Relaxed surfaces of AlAsO4 (I-4)

Miller indices refer to the conventional cell with roughly a = 5.1 Å, c = 7.6 Å. A slab's termination, or an adsorbate's site, needn't be the most stable one. Unless it was free, the lattice is the bulk crystal's, which may come from another functional.

A (100) slab (5 Al, 5 As and 20 O atoms), relaxed in r2SCAN:
30
Lattice="5.0881 0 0 0 7.5572 0 0 0 26.5525" pbc="T T F"
O 4.37 7.032 7.083
O 0.461 4.427 7.682
As 4.545 5.761 8.036
O 3.183 5.205 8.87
Al 1.614 4.55 9.004
O 0.523 6.064 9.538
O 1.836 2.932 9.67
O 3.867 0.945 10.036
As 2.589 1.828 10.686
Al 0.023 7.394 10.652
O 1.422 0.731 11.185
O 3.195 2.681 12.001
O 4.445 6.569 12.058
O 1.232 4.665 12.637
Al 2.544 3.68 13.276
As 0 5.619 13.276
O 3.856 4.665 13.916
O 0.643 6.569 14.495
O 1.893 2.681 14.551
O 3.666 0.731 15.367
As 2.499 1.828 15.866
Al 5.065 7.394 15.9
O 1.221 0.945 16.516
O 3.253 2.932 16.882
O 4.565 6.064 17.015
Al 3.474 4.55 17.549
O 1.905 5.205 17.683
As 0.543 5.761 18.517
O 4.627 4.427 18.871
O 0.718 7.032 19.47

A (101) slab (8 Al, 8 As and 32 O atoms), relaxed in r2SCAN with the first 26 atoms held:
48
Lattice="5.2175 0 0 -0.2556 8.8845 0 0 0 30.8025" pbc="T T F"
O 5.111 2.235 11.181
O 2.374 6.677 11.181
Al 0.256 2.771 12.804
O 1.901 3.359 12.801
Al 2.737 7.213 12.804
O 4.382 7.802 12.801
O 4.456 4.078 13.364
O 1.72 8.52 13.364
O -0.011 1.413 13.871
As 2.864 4.228 13.859
O 2.47 5.855 13.871
As 0.128 8.67 13.859
O 2.63 3.621 15.401
O -0.107 8.063 15.401
O 2.157 0.303 17.022
Al 2.992 4.157 17.025
O 4.638 4.745 17.022
Al 0.256 8.599 17.025
O 4.712 1.021 17.584
O 1.975 5.463 17.584
As 3.12 1.171 18.08
O 2.726 2.798 18.091
As 0.383 5.614 18.08
O -0.011 7.241 18.091
O 2.885 0.564 19.622
O 0.149 5.006 19.622
O 3.913 0.07 7.727
O 2.728 6.482 8.581
O 4.303 2.736 8.746
Al 3.266 1.321 8.885
As 3.781 7.742 8.94
O 1.646 1.933 9.041
O 0.098 7.173 9.263
As 0.445 2.889 9.713
Al 1.458 6.169 9.796
O 0.935 4.479 9.854
O 3.517 0.006 10.119
Al 3.206 1.169 21.236
O 4.851 1.703 21.255
Al 0.501 5.418 21.271
O 2.177 5.997 21.324
O 2.156 2.416 21.817
O 4.753 6.842 21.753
O 2.64 8.587 22.219
As 3.155 7.003 22.268
As 0.575 2.483 22.439
O 0.181 4.141 22.369
O 0.371 1.841 23.93

A (112) slab (5 Al, 5 As and 20 O atoms), relaxed in r2SCAN with the first 12 atoms held:
30
Lattice="5.2175 0 0 0 7.1957 0 0 0 26.8925" pbc="T T F"
O 2.374 2.211 12.116
O 4.951 6.721 12.171
O 4.382 4.072 12.769
O 1.72 4.984 12.803
Al 2.737 3.598 13.116
As 0.128 5.397 13.116
O 5.111 5.809 14.721
O 2.47 3.123 14.777
O 1.901 0.475 15.374
O 4.456 1.386 15.409
Al 0.256 0 15.722
As 2.864 1.799 15.722
O 4.697 6.936 6.982
O 4.183 4.166 7.576
O 1.468 5.065 7.599
As 5.087 5.62 7.818
Al 2.627 4.03 8.222
O 2.197 3.008 9.512
O 4.874 5.774 9.526
O 1.692 0.414 10.201
O 4.248 1.394 10.241
As 2.645 1.741 10.532
Al 0.018 7.16 10.5
O 2.617 2.323 17.305
O 5.212 6.781 17.371
Al 3.038 3.886 17.897
O 4.697 4.178 17.901
O 1.944 5.116 18.167
As 0.318 5.575 18.521
O 5.209 5.921 20.048

A (110) slab (8 Al, 8 As and 32 O atoms), relaxed in r2SCAN with the first 20 atoms held:
48
Lattice="7.1957 0 0 0 7.5572 0 0 0 28.3113" pbc="T T F"
O 4.072 2.826 11.383
O 0.475 6.605 11.383
O 5.809 0.952 12.295
O 2.211 4.731 12.295
Al 0 0 12.769
Al 3.598 3.779 12.769
O 1.386 0.952 13.244
O 4.984 4.731 13.244
O 3.123 2.826 14.156
O 6.721 6.605 14.156
As 1.799 1.889 14.568
As 5.397 5.668 14.568
O 0.475 2.826 14.981
O 4.072 6.605 14.981
O 2.211 0.952 15.892
O 5.809 4.731 15.892
Al 3.598 0 16.367
Al 0 3.779 16.367
O 4.984 0.952 16.841
O 1.386 4.731 16.841
As 5.842 6.038 7.282
As 0.939 0.992 7.575
O 4.312 6.694 7.73
O 0.259 2.522 7.882
O 7.018 7.318 8.096
O 6.016 4.867 8.537
O 2.234 0.876 8.673
Al 7.186 3.74 9.132
Al 3.651 7.49 9.119
O 4.947 0.974 9.659
O 1.404 4.649 9.651
O 3.131 6.541 10.508
O 6.69 2.867 10.577
As 1.788 5.639 10.944
As 5.389 1.893 10.97
O 6.731 2.787 17.729
O 3.204 6.55 17.748
As 5.344 1.924 18.158
As 1.894 5.603 18.181
O 4.079 2.89 18.599
O 0.654 6.65 18.661
Al 0.505 0.702 19.246
O 5.992 0.993 19.42
O 2.227 4.625 19.481
O 1.771 1.664 19.675
Al 2.818 2.998 19.892
O 3.92 2.834 21.388
O 2.723 3.299 21.78
